Relaxed structures from a DFT study of these cases:
- MoOCl4 adsorbed on a full inhibitor layer of trimethoxy(propyl)silane (bound by Si(nPr)(OMe)3 → SiC5H13O2* + CH2O* + ½ H2; 2.0 per nm²) on bare Mo(110)
- the reaction MoOCl4 → MoOCl3* + Cl* at a full inhibitor layer of trimethoxy(propyl)silane (bound by Si(nPr)(OMe)3 → SiC5H13O2* + CH2O* + ½ H2; 2.0 per nm²) on bare Mo(110)
- MoOCl4 adsorbed on a full inhibitor layer of trimethoxy(propyl)silane (bound by Si(nPr)(OMe)3 → SiC5H13O2* + CH2O* + ½ H2; 2.0 per nm²), less one molecule per cell, on bare Mo(110)
- the reaction MoOCl4 → MoOCl3* + Cl* at a full inhibitor layer of trimethoxy(propyl)silane (bound by Si(nPr)(OMe)3 → SiC5H13O2* + CH2O* + ½ H2; 2.0 per nm²), less one molecule per cell, on bare Mo(110)

They can include metastable forms and reference structures, such as a clean host or a free molecule. Learned potentials proposed many of the starting structures, and made any amorphous part.

A slab (C18Cl4H45Mo89O10Si3), relaxed in r2SCAN+rVV10 with the first 44 atoms held:
169
Lattice="12.9631 0 0 -6.1003 11.8623 0 0 0 27.5" pbc="T T F"
Mo 6.482 0 6
Mo 9.15 0.539 6
Mo 11.819 1.078 6
Mo 1.525 1.618 6
Mo 4.194 2.157 6
Mo 6.863 2.696 6
Mo 9.532 3.235 6
Mo -0.762 3.774 6
Mo 1.906 4.314 6
Mo 4.575 4.853 6
Mo 7.244 5.392 6
Mo -3.05 5.931 6
Mo -0.381 6.47 6
Mo 2.288 7.01 6
Mo 4.957 7.549 6
Mo 7.625 8.088 6
Mo -2.669 8.627 6
Mo 0 9.166 6
Mo 2.669 9.706 6
Mo 5.338 10.245 6
Mo -4.957 10.784 6
Mo -2.288 11.323 6
Mo 0 0 8.223
Mo 2.669 0.539 8.223
Mo 5.338 1.078 8.223
Mo 8.007 1.618 8.223
Mo 10.676 2.157 8.223
Mo 0.381 2.696 8.223
Mo 3.05 3.235 8.223
Mo 5.719 3.774 8.223
Mo 8.388 4.314 8.223
Mo -1.906 4.853 8.223
Mo 0.763 5.392 8.223
Mo 3.431 5.931 8.223
Mo 6.1 6.47 8.223
Mo 8.769 7.01 8.223
Mo -1.525 7.549 8.223
Mo 1.144 8.088 8.223
Mo 3.813 8.627 8.223
Mo 6.482 9.166 8.223
Mo -3.813 9.706 8.223
Mo -1.144 10.245 8.223
Mo 1.525 10.784 8.223
Mo 4.194 11.323 8.223
Mo 11.803 1.089 10.445
Mo 1.496 1.623 10.428
Mo 4.21 2.155 10.436
Mo -0.76 3.773 10.433
Mo 1.923 4.324 10.433
Mo 7.225 5.397 10.431
Mo -0.384 6.471 10.379
Mo 2.304 7.005 10.441
Mo 2.659 9.721 10.407
Mo 9.145 0.535 10.478
Mo 6.875 2.695 10.482
Mo 9.536 3.218 10.472
Mo 4.589 4.861 10.464
Mo 9.893 5.926 10.467
Mo 4.978 7.556 10.475
Mo 7.634 8.095 10.514
Mo -2.658 8.62 10.461
Mo 0.012 9.177 10.454
Mo 5.321 10.238 10.465
Mo -4.979 10.787 10.464
Mo -2.295 11.304 10.478
Mo 0.369 11.861 10.499
Mo 0.738 5.415 12.528
Mo 2.635 0.612 12.626
Mo 10.682 2.17 12.62
Mo 0.496 2.79 12.639
Mo 3.104 3.299 12.557
Mo -1.837 4.848 12.592
Mo 6.1 6.481 12.637
Mo -1.511 7.558 12.578
Mo 1.098 8.067 12.556
Mo 3.816 8.573 12.562
Mo 4.196 11.267 12.601
Mo 6.833 11.809 12.604
Mo 5.313 1.122 12.651
Mo 8.026 1.591 12.712
Mo 5.801 3.789 12.679
Mo 8.474 4.308 12.658
Mo 3.443 5.947 12.676
Mo 8.787 6.923 12.666
Mo -3.864 9.718 12.704
Mo 1.545 10.777 12.669
Mo 6.467 9.112 12.838
Mo -1.142 10.113 12.757
O 0.926 1.228 13.847
O -2.756 7.39 14.248
C 1.538 4.177 14.302
O 2.934 4.46 14.254
C -2.452 8.762 14.299
C 1.29 9.405 14.427
O 0.352 10.42 14.379
H -3.46 9.329 14.532
H 1.015 5.149 14.563
H 0.812 8.383 14.576
Cl -2.057 11.785 14.58
O 5.965 7.678 14.712
O 10.575 2.462 14.843
O -1.8 4.956 14.815
Cl 5.974 10.925 14.826
Mo -4.587 11.406 14.804
Si 6.224 1.919 14.908
O 5.989 3.6 14.851
Si 9.743 3.99 14.909
O 7.931 1.663 14.972
Si 4.223 7.891 14.98
H 1.315 3.488 15.128
H -1.904 9.018 15.212
H 2.039 9.558 15.203
H -0.528 6.48 15.298
H -0.602 1.569 15.37
H 9.473 0.393 15.457
H 7.866 7.52 15.502
H 7.29 4.997 15.589
H 5.572 5.409 15.644
C 11.575 2.149 15.83
C 6.291 4.617 15.792
C -1.118 5.716 15.807
C 6.857 7.738 15.848
C 8.503 0.68 15.855
H 3.701 5.576 15.86
H 1.557 6.796 15.942
O 4.042 9.26 15.921
H 1.762 11.664 15.913
H -0.939 3.058 16.23
C 3.674 6.589 16.254
H 6.833 8.736 16.272
H -0.453 5.069 16.384
Cl 1.906 1.341 16.502
H -1.823 6.211 16.47
H 11.125 1.577 16.644
H 6.548 7.009 16.596
C 5.663 1.567 16.679
Cl -4.083 10.021 16.721
H -0.058 11.268 16.747
H 8.621 1.118 16.85
H 4.726 2.127 16.794
C 9.316 4.092 16.769
H 6.213 4.228 16.809
H 9.219 6.285 16.779
C 2.258 6.84 16.782
H 8.529 3.362 16.978
H 4.373 6.612 17.103
H 2.166 7.849 17.195
H -1.661 11.747 17.233
C 5.491 0.17 17.301
H 6.415 2.119 17.264
H 10.212 3.687 17.255
C 4.268 9.493 17.298
H 1.89 4.799 17.429
C 8.982 5.442 17.436
H 5.162 10.114 17.425
H 7.907 5.511 17.609
H 3.409 10.03 17.713
C 1.857 5.814 17.836
H 4.404 8.57 17.868
H 0.851 5.998 18.22
H -2.188 5.58 18.66
H 2.545 5.845 18.686
C 5.912 0.148 18.765
C 9.689 5.624 18.774
H 6.974 0.387 18.878
H 9.439 6.585 19.227
H -0.361 11.03 19.213
H 5.345 0.883 19.342
H 9.404 4.833 19.472

A slab (C18Cl4H45Mo89O10Si3), relaxed in r2SCAN+rVV10 with the first 44 atoms held:
169
Lattice="12.9631 0 0 -6.1003 11.8623 0 0 0 27.5" pbc="T T F"
Mo 6.482 0 6
Mo 9.15 0.539 6
Mo 11.819 1.078 6
Mo 1.525 1.618 6
Mo 4.194 2.157 6
Mo 6.863 2.696 6
Mo 9.532 3.235 6
Mo -0.762 3.774 6
Mo 1.906 4.314 6
Mo 4.575 4.853 6
Mo 7.244 5.392 6
Mo -3.05 5.931 6
Mo -0.381 6.47 6
Mo 2.288 7.01 6
Mo 4.957 7.549 6
Mo 7.625 8.088 6
Mo -2.669 8.627 6
Mo 0 9.166 6
Mo 2.669 9.706 6
Mo 5.338 10.245 6
Mo -4.957 10.784 6
Mo -2.288 11.323 6
Mo 0 0 8.223
Mo 2.669 0.539 8.223
Mo 5.338 1.078 8.223
Mo 8.007 1.618 8.223
Mo 10.676 2.157 8.223
Mo 0.381 2.696 8.223
Mo 3.05 3.235 8.223
Mo 5.719 3.774 8.223
Mo 8.388 4.314 8.223
Mo -1.906 4.853 8.223
Mo 0.763 5.392 8.223
Mo 3.431 5.931 8.223
Mo 6.1 6.47 8.223
Mo 8.769 7.01 8.223
Mo -1.525 7.549 8.223
Mo 1.144 8.088 8.223
Mo 3.813 8.627 8.223
Mo 6.482 9.166 8.223
Mo -3.813 9.706 8.223
Mo -1.144 10.245 8.223
Mo 1.525 10.784 8.223
Mo 4.194 11.323 8.223
Mo 11.806 1.091 10.442
Mo 1.499 1.627 10.427
Mo 4.21 2.155 10.438
Mo -0.759 3.776 10.434
Mo 1.92 4.325 10.435
Mo 7.221 5.395 10.427
Mo -0.385 6.473 10.379
Mo 2.305 7.007 10.441
Mo 2.66 9.719 10.405
Mo 9.143 0.535 10.472
Mo 6.867 2.692 10.483
Mo 9.535 3.218 10.466
Mo 4.589 4.859 10.468
Mo 9.897 5.93 10.462
Mo 4.978 7.555 10.474
Mo 7.631 8.091 10.511
Mo -2.66 8.622 10.46
Mo 0.009 9.178 10.454
Mo 5.321 10.236 10.468
Mo -4.981 10.786 10.468
Mo -2.296 11.307 10.479
Mo 0.368 11.861 10.496
Mo 0.733 5.421 12.534
Mo 2.634 0.619 12.63
Mo 10.687 2.17 12.613
Mo 0.487 2.802 12.648
Mo 3.115 3.294 12.552
Mo 8.461 4.3 12.62
Mo -1.84 4.86 12.59
Mo 6.094 6.48 12.643
Mo -1.517 7.563 12.579
Mo 1.096 8.065 12.555
Mo 3.817 8.571 12.571
Mo 4.194 11.265 12.595
Mo 6.835 11.825 12.594
Mo 5.325 1.108 12.652
Mo 8.041 1.577 12.707
Mo 5.815 3.773 12.706
Mo 3.445 5.945 12.668
Mo 8.778 6.929 12.66
Mo -3.867 9.722 12.698
Mo 1.548 10.77 12.663
Mo -1.15 10.115 12.754
Mo 6.464 9.113 12.852
O 0.914 1.243 13.856
O 2.916 4.487 14.235
O -2.765 7.388 14.243
C 1.52 4.203 14.316
C -2.456 8.76 14.306
C 1.286 9.403 14.423
O 0.352 10.422 14.371
H -3.458 9.325 14.536
H 0.998 5.168 14.605
H 0.798 8.383 14.564
Cl -2.081 11.791 14.597
O 5.942 7.603 14.742
Si 9.739 3.978 14.824
O -1.797 4.928 14.835
Cl 5.969 10.897 14.775
Mo -4.619 11.409 14.795
O 8.013 1.605 14.949
Si 6.313 1.842 14.909
O 10.561 2.461 14.857
O 6.136 3.546 14.922
Si 4.213 7.949 15.006
H 1.336 3.506 15.142
H -1.904 9.005 15.22
H 2.024 9.548 15.211
H 9.607 0.4 15.427
H -0.634 6.503 15.433
H 5.347 5.297 15.521
H 7.874 7.479 15.465
H -0.473 2.832 15.552
C 8.62 0.632 15.817
C 11.605 2.263 15.826
H 3.423 5.716 15.84
H 1.917 11.588 15.847
H 11.865 1.211 15.855
C 5.42 4.29 15.909
C -1.253 5.725 15.882
C 6.859 7.506 15.86
H 4.42 3.882 16.05
O 4.107 9.321 15.954
H 1.43 7.087 16.077
C 3.535 6.702 16.274
H 7.906 3.912 16.382
H 8.748 5.425 16.424
H 6.653 6.597 16.423
Cl 1.87 1.336 16.513
C 8.905 4.338 16.475
H -0.638 5.096 16.533
H -2.046 6.203 16.458
H 6.755 8.385 16.491
H -0.557 11.1 16.603
C 5.727 1.41 16.659
H 4.678 1.733 16.685
Cl -4.204 9.984 16.694
H 8.704 1.058 16.819
H 11.261 2.575 16.81
H 5.963 4.29 16.857
C 2.178 7.083 16.876
H 4.27 6.603 17.087
C 5.803 0.022 17.316
H 6.269 2.124 17.299
H 2.187 8.097 17.285
C 4.392 9.537 17.322
H 5.335 10.085 17.424
H 1.707 5.077 17.56
H 0.729 11.678 17.63
H 3.591 10.139 17.76
C 9.464 3.979 17.857
H 4.471 8.604 17.889
H 9.518 2.892 17.967
H 10.486 4.349 17.978
C 1.749 6.096 17.956
H 3.841 0.076 18.23
H 0.766 6.345 18.363
C -1.219 11.797 18.528
H 2.461 6.093 18.785
H 7.569 4.161 18.899
H 8.535 5.638 18.901
C 8.589 4.548 18.97
H -1.136 10.823 19.015
H 5.132 0.703 19.264
H 8.975 4.292 19.958

A slab (C18H45Mo88O9Si3), relaxed in r2SCAN+rVV10 with the first 44 atoms held:
163
Lattice="12.9631 0 0 -6.1003 11.8623 0 0 0 27.5" pbc="T T F"
Mo 6.482 0 6
Mo 9.15 0.539 6
Mo 11.819 1.078 6
Mo 1.525 1.618 6
Mo 4.194 2.157 6
Mo 6.863 2.696 6
Mo 9.532 3.235 6
Mo -0.762 3.774 6
Mo 1.906 4.314 6
Mo 4.575 4.853 6
Mo 7.244 5.392 6
Mo -3.05 5.931 6
Mo -0.381 6.47 6
Mo 2.288 7.01 6
Mo 4.957 7.549 6
Mo 7.625 8.088 6
Mo -2.669 8.627 6
Mo 0 9.166 6
Mo 2.669 9.706 6
Mo 5.338 10.245 6
Mo -4.957 10.784 6
Mo -2.288 11.323 6
Mo 0 0 8.223
Mo 2.669 0.539 8.223
Mo 5.338 1.078 8.223
Mo 8.007 1.618 8.223
Mo 10.676 2.157 8.223
Mo 0.381 2.696 8.223
Mo 3.05 3.235 8.223
Mo 5.719 3.774 8.223
Mo 8.388 4.314 8.223
Mo -1.906 4.853 8.223
Mo 0.763 5.392 8.223
Mo 3.431 5.931 8.223
Mo 6.1 6.47 8.223
Mo 8.769 7.01 8.223
Mo -1.525 7.549 8.223
Mo 1.144 8.088 8.223
Mo 3.813 8.627 8.223
Mo 6.482 9.166 8.223
Mo -3.813 9.706 8.223
Mo -1.144 10.245 8.223
Mo 1.525 10.784 8.223
Mo 4.194 11.323 8.223
Mo 6.498 -0.001 10.449
Mo 4.196 2.176 10.426
Mo 7.222 5.405 10.432
Mo -0.377 6.484 10.398
Mo 2.668 9.705 10.427
Mo -4.992 10.784 10.443
Mo -2.299 11.316 10.436
Mo 9.149 0.535 10.503
Mo 11.814 1.067 10.469
Mo 1.523 1.619 10.453
Mo 6.878 2.697 10.479
Mo 9.537 3.212 10.474
Mo -0.762 3.758 10.464
Mo 1.916 4.32 10.457
Mo 4.573 4.854 10.472
Mo 9.906 5.934 10.468
Mo 2.301 7.008 10.459
Mo 4.973 7.552 10.455
Mo 7.64 8.101 10.475
Mo -2.664 8.626 10.454
Mo 0.016 9.187 10.467
Mo 5.325 10.243 10.467
Mo 5.238 1.117 12.503
Mo 0.724 5.43 12.548
Mo 6.126 6.447 12.546
Mo 0.019 0.013 12.552
Mo 2.656 0.558 12.596
Mo 0.455 2.715 12.634
Mo 3.042 3.223 12.623
Mo 8.433 4.316 12.622
Mo -1.847 4.876 12.613
Mo -1.501 7.573 12.599
Mo 1.118 8.103 12.61
Mo 3.851 8.622 12.592
Mo -3.813 9.779 12.581
Mo 4.209 11.299 12.646
Mo 7.988 1.607 12.747
Mo 10.667 2.136 12.675
Mo 5.789 3.821 12.697
Mo 3.474 5.934 12.676
Mo 8.8 6.961 12.67
Mo 6.512 9.143 12.73
Mo -1.199 10.198 12.692
Mo 1.499 10.776 12.684
C 1.52 4.185 14.316
O 2.917 4.482 14.281
O -2.791 7.608 14.258
C -2.555 9.014 14.34
O 0.204 10.612 14.345
C 1.108 9.559 14.496
H 0.981 5.166 14.559
H -3.549 9.523 14.592
H 0.598 8.57 14.67
Si 5.806 1.849 14.804
Si 9.67 3.932 14.812
O 10.436 2.371 14.892
O 5.816 3.559 14.886
O -1.848 4.868 14.877
O 6.38 9.091 14.945
O 7.486 1.523 14.984
Si 4.648 9.055 14.952
H 1.29 3.539 15.17
H -1.924 9.256 15.201
H 1.833 9.754 15.285
H 11.891 1.081 15.523
H -0.704 6.463 15.46
H 7.897 7.821 15.54
H -2.248 11.584 15.53
H -0.64 2.801 15.644
H 2.223 7.361 15.632
H 8.989 0.335 15.691
O 4.273 10.53 15.679
C 11.519 2.073 15.777
H 4.444 4.717 15.881
H 6.126 5.327 15.852
C -1.349 5.706 15.911
H 4.649 6.811 15.854
C 7.303 8.65 15.936
C 8.048 0.746 16.042
C 5.494 4.443 15.953
H 7.964 9.481 16.192
C 4.242 7.738 16.263
H 1.277 11.788 16.308
C 4.906 1.375 16.399
H 4.07 2.09 16.429
H 7.855 3.724 16.376
H 8.566 5.305 16.446
H -2.164 6.209 16.434
C 8.816 4.234 16.469
C -1.764 11.823 16.486
H -0.765 5.104 16.616
C 2.759 7.536 16.573
H -0.951 11.098 16.594
H 11.172 2.094 16.812
H 6.771 8.325 16.832
H 8.208 1.384 16.916
H 5.693 3.966 16.915
H 2.341 8.453 17.003
C 4.75 10.833 16.979
H 5.836 10.981 16.981
H 2.779 5.423 17.056
H 4.778 7.921 17.204
H 5.527 1.595 17.279
H 4.277 11.756 17.321
H 2.472 0.454 17.473
C 2.488 6.369 17.517
C -2.768 11.656 17.62
H 4.501 10.039 17.692
H -3.141 10.629 17.675
C 9.433 3.883 17.827
H 1.427 6.301 17.771
H 9.565 2.8 17.905
H 10.43 4.317 17.933
H 3.05 6.474 18.45
H 3.777 0.039 18.588
H 7.56 3.896 18.919
H 8.416 5.436 18.948
C 8.551 4.352 18.981
H 8.98 4.095 19.952

A slab (C18H45Mo88O9Si3), relaxed in r2SCAN+rVV10 with the first 44 atoms held:
163
Lattice="12.9631 0 0 -6.1003 11.8623 0 0 0 27.5" pbc="T T F"
Mo 6.482 0 6
Mo 9.15 0.539 6
Mo 11.819 1.078 6
Mo 1.525 1.618 6
Mo 4.194 2.157 6
Mo 6.863 2.696 6
Mo 9.532 3.235 6
Mo -0.762 3.774 6
Mo 1.906 4.314 6
Mo 4.575 4.853 6
Mo 7.244 5.392 6
Mo -3.05 5.931 6
Mo -0.381 6.47 6
Mo 2.288 7.01 6
Mo 4.957 7.549 6
Mo 7.625 8.088 6
Mo -2.669 8.627 6
Mo 0 9.166 6
Mo 2.669 9.706 6
Mo 5.338 10.245 6
Mo -4.957 10.784 6
Mo -2.288 11.323 6
Mo 0 0 8.223
Mo 2.669 0.539 8.223
Mo 5.338 1.078 8.223
Mo 8.007 1.618 8.223
Mo 10.676 2.157 8.223
Mo 0.381 2.696 8.223
Mo 3.05 3.235 8.223
Mo 5.719 3.774 8.223
Mo 8.388 4.314 8.223
Mo -1.906 4.853 8.223
Mo 0.763 5.392 8.223
Mo 3.431 5.931 8.223
Mo 6.1 6.47 8.223
Mo 8.769 7.01 8.223
Mo -1.525 7.549 8.223
Mo 1.144 8.088 8.223
Mo 3.813 8.627 8.223
Mo 6.482 9.166 8.223
Mo -3.813 9.706 8.223
Mo -1.144 10.245 8.223
Mo 1.525 10.784 8.223
Mo 4.194 11.323 8.223
Mo 6.498 -0.001 10.449
Mo 4.196 2.176 10.427
Mo 7.222 5.406 10.433
Mo -0.377 6.484 10.398
Mo 2.668 9.705 10.428
Mo -4.992 10.785 10.443
Mo -2.299 11.315 10.437
Mo 9.149 0.535 10.501
Mo 11.814 1.068 10.469
Mo 1.523 1.62 10.452
Mo 6.878 2.697 10.479
Mo 9.536 3.213 10.474
Mo -0.762 3.758 10.463
Mo 1.916 4.32 10.457
Mo 4.573 4.854 10.471
Mo 9.906 5.934 10.469
Mo 2.301 7.008 10.459
Mo 4.973 7.552 10.456
Mo 7.64 8.102 10.475
Mo -2.664 8.627 10.454
Mo 0.016 9.187 10.467
Mo 5.325 10.243 10.467
Mo 5.238 1.118 12.503
Mo 0.724 5.43 12.548
Mo 6.128 6.448 12.546
Mo 0.021 0.014 12.551
Mo 2.657 0.557 12.596
Mo 0.455 2.716 12.634
Mo 3.042 3.223 12.623
Mo 8.435 4.316 12.621
Mo -1.847 4.875 12.614
Mo -1.5 7.573 12.599
Mo 1.117 8.103 12.61
Mo 3.85 8.623 12.593
Mo -3.812 9.778 12.583
Mo 4.209 11.299 12.645
Mo 7.99 1.607 12.747
Mo 10.667 2.137 12.674
Mo 5.789 3.82 12.695
Mo 3.474 5.935 12.675
Mo 8.801 6.962 12.671
Mo 6.512 9.141 12.73
Mo -1.2 10.198 12.692
Mo 1.499 10.776 12.684
C 1.523 4.186 14.317
O 2.92 4.482 14.279
O -2.787 7.609 14.259
C -2.555 9.017 14.342
O 0.204 10.612 14.345
C 1.107 9.558 14.495
H 0.984 5.166 14.56
H -3.55 9.522 14.596
H 0.595 8.569 14.669
Si 5.806 1.854 14.803
Si 9.672 3.927 14.812
O 10.442 2.367 14.891
O 5.82 3.564 14.885
O -1.849 4.866 14.878
O 6.378 9.092 14.946
O 7.485 1.523 14.985
Si 4.645 9.061 14.952
H 1.295 3.54 15.173
H -1.923 9.258 15.202
H 1.833 9.752 15.284
H 11.906 1.081 15.512
H -0.704 6.457 15.469
H 7.889 7.815 15.544
H -2.251 11.59 15.533
H -0.623 2.802 15.611
H 2.226 7.356 15.63
H 9.003 0.373 15.718
O 4.271 10.537 15.678
C 11.538 2.076 15.763
H 6.121 5.338 15.841
C 5.495 4.45 15.948
H 4.443 4.719 15.878
C -1.35 5.7 15.917
H 4.656 6.822 15.866
C 7.297 8.647 15.938
C 8.043 0.753 16.05
H 7.963 9.476 16.195
C 4.24 7.749 16.268
H 1.289 11.774 16.293
C 4.906 1.381 16.398
H 4.068 2.095 16.427
H 7.854 3.696 16.36
H -2.167 6.202 16.438
C 8.808 4.216 16.466
H 8.546 5.284 16.454
C -1.762 11.828 16.487
H -0.77 5.094 16.622
C 2.757 7.536 16.572
H -0.946 11.105 16.588
H 11.207 2.106 16.803
H 6.763 8.327 16.833
H 8.164 1.388 16.933
H 5.7 3.98 16.913
H 2.331 8.452 16.998
C 4.737 10.837 16.983
H 5.827 10.948 17.004
H 2.788 5.425 17.064
H 4.771 7.94 17.21
H 5.525 1.604 17.278
H 4.291 11.78 17.307
H 2.484 0.457 17.489
C 2.49 6.372 17.519
C -2.756 11.658 17.627
H 4.448 10.061 17.699
H -3.129 10.632 17.682
C 9.416 3.854 17.825
H 1.428 6.299 17.769
H 9.624 2.781 17.866
H 10.376 4.357 17.972
H 3.046 6.483 18.454
H 3.797 0.038 18.592
H 7.535 3.655 18.883
C 8.475 4.207 18.974
H 8.233 5.273 18.966
H 8.911 3.967 19.946

A slab (C18Cl4H45Mo89O10Si3), relaxed in r2SCAN+rVV10 with the first 44 atoms held:
169
Lattice="12.9631 0 0 -6.1003 11.8623 0 0 0 27.5" pbc="T T F"
Mo 6.482 0 6
Mo 9.15 0.539 6
Mo 11.819 1.078 6
Mo 1.525 1.618 6
Mo 4.194 2.157 6
Mo 6.863 2.696 6
Mo 9.532 3.235 6
Mo -0.762 3.774 6
Mo 1.906 4.314 6
Mo 4.575 4.853 6
Mo 7.244 5.392 6
Mo -3.05 5.931 6
Mo -0.381 6.47 6
Mo 2.288 7.01 6
Mo 4.957 7.549 6
Mo 7.625 8.088 6
Mo -2.669 8.627 6
Mo 0 9.166 6
Mo 2.669 9.706 6
Mo 5.338 10.245 6
Mo -4.957 10.784 6
Mo -2.288 11.323 6
Mo 0 0 8.223
Mo 2.669 0.539 8.223
Mo 5.338 1.078 8.223
Mo 8.007 1.618 8.223
Mo 10.676 2.157 8.223
Mo 0.381 2.696 8.223
Mo 3.05 3.235 8.223
Mo 5.719 3.774 8.223
Mo 8.388 4.314 8.223
Mo -1.906 4.853 8.223
Mo 0.763 5.392 8.223
Mo 3.431 5.931 8.223
Mo 6.1 6.47 8.223
Mo 8.769 7.01 8.223
Mo -1.525 7.549 8.223
Mo 1.144 8.088 8.223
Mo 3.813 8.627 8.223
Mo 6.482 9.166 8.223
Mo -3.813 9.706 8.223
Mo -1.144 10.245 8.223
Mo 1.525 10.784 8.223
Mo 4.194 11.323 8.223
Mo 1.48 1.61 10.438
Mo 4.218 2.158 10.446
Mo -0.77 3.76 10.45
Mo 1.936 4.316 10.429
Mo 7.221 5.401 10.441
Mo -0.392 6.478 10.375
Mo 2.297 7.006 10.443
Mo -4.965 10.794 10.429
Mo -2.259 11.299 10.412
Mo 6.491 0.003 10.496
Mo 9.131 0.545 10.452
Mo 11.791 1.081 10.476
Mo 6.883 2.709 10.49
Mo 9.535 3.221 10.493
Mo 4.596 4.843 10.481
Mo 9.893 5.92 10.47
Mo 4.932 7.542 10.481
Mo 7.624 8.064 10.454
Mo -2.669 8.614 10.454
Mo 0.011 9.179 10.454
Mo 2.674 9.698 10.454
Mo 5.329 10.238 10.45
Mo 0.733 5.426 12.492
Mo 1.095 8.072 12.547
Mo 2.718 0.507 12.554
Mo 0.516 2.747 12.64
Mo 3.029 3.223 12.627
Mo -1.849 4.855 12.6
Mo -1.547 7.575 12.582
Mo 6.428 9.19 12.552
Mo -3.903 9.709 12.568
Mo 4.119 11.27 12.572
Mo 12.948 0.018 12.719
Mo 5.35 1.158 12.658
Mo 8.035 1.607 12.724
Mo 10.648 2.143 12.689
Mo 5.818 3.8 12.687
Mo 8.49 4.336 12.697
Mo 3.462 5.91 12.719
Mo 6.103 6.501 12.7
Mo 8.757 6.952 12.661
Mo 3.774 8.588 12.677
Mo -1.185 10.127 12.748
Mo 1.514 10.786 12.691
O -0.023 1.5 14.166
C 1.471 4.21 14.241
O 2.88 4.409 14.285
O -2.799 7.477 14.255
C -2.538 8.864 14.344
H 1.006 5.24 14.433
C 1.224 9.365 14.433
O 0.293 10.388 14.383
Cl 5.598 10.68 14.496
Cl 4.085 0.002 14.554
H 0.748 8.343 14.587
H -3.524 9.396 14.554
Mo 1.563 0.492 14.713
O -1.671 4.996 14.798
Si 6.153 2.003 14.913
Si 4.272 6.839 14.933
O 5.987 6.852 14.892
O 7.857 1.733 15.001
O 10.503 2.494 14.966
O 5.998 3.694 14.962
Si 9.84 4.083 14.985
H 1.149 3.614 15.1
O 3.894 8.464 15.18
H -1.955 9.098 15.243
H 1.955 9.519 15.219
H -0.349 6.49 15.256
H 9.338 0.417 15.511
H 7.398 5.084 15.513
H 7.888 7.258 15.542
H 6.797 8.646 15.57
C -1.006 5.793 15.777
C 6.867 7.576 15.754
C 8.355 0.706 15.871
H 11.497 0.941 15.893
H 1.594 11.701 15.854
C 6.686 4.415 15.985
C 11.22 1.968 16.102
H 1.715 5.597 16.248
H -0.831 2.537 16.285
H 3.591 10.162 16.3
H -0.413 5.149 16.432
H -1.719 6.369 16.361
C 3.97 9.149 16.435
Cl -4.564 10.659 16.382
Cl 1.946 2.088 16.534
H 3.993 4.946 16.492
H 7.218 3.718 16.624
H 5.974 4.975 16.583
C 3.782 6.017 16.559
C 5.55 1.596 16.67
H -0.22 11.287 16.726
H 4.619 2.168 16.761
H 1.975 7.216 16.84
H 6.623 7.358 16.798
H 5 9.217 16.791
H 8.422 1.095 16.89
C 9.617 4.332 16.878
C 2.311 6.178 16.949
H 9.348 6.496 16.855
H 10.578 1.995 16.98
H 10.642 4.171 17.232
H 3.361 8.637 17.181
H -1.816 11.797 17.21
C 5.342 0.198 17.281
H 6.278 2.13 17.295
H 9.054 3.49 17.293
H 4.423 6.427 17.355
C 9.12 5.641 17.498
H 8.032 5.628 17.586
C 2.027 5.686 18.362
H 2.296 4.631 18.458
H 0.968 5.786 18.617
C 5.757 0.157 18.747
H -2.157 5.957 18.829
H 6.823 0.372 18.865
C 9.717 5.879 18.882
H 2.601 6.252 19.101
H -0.537 11.039 19.188
H 5.204 0.899 19.327
H 9.337 6.799 19.33
H 9.481 5.05 19.554
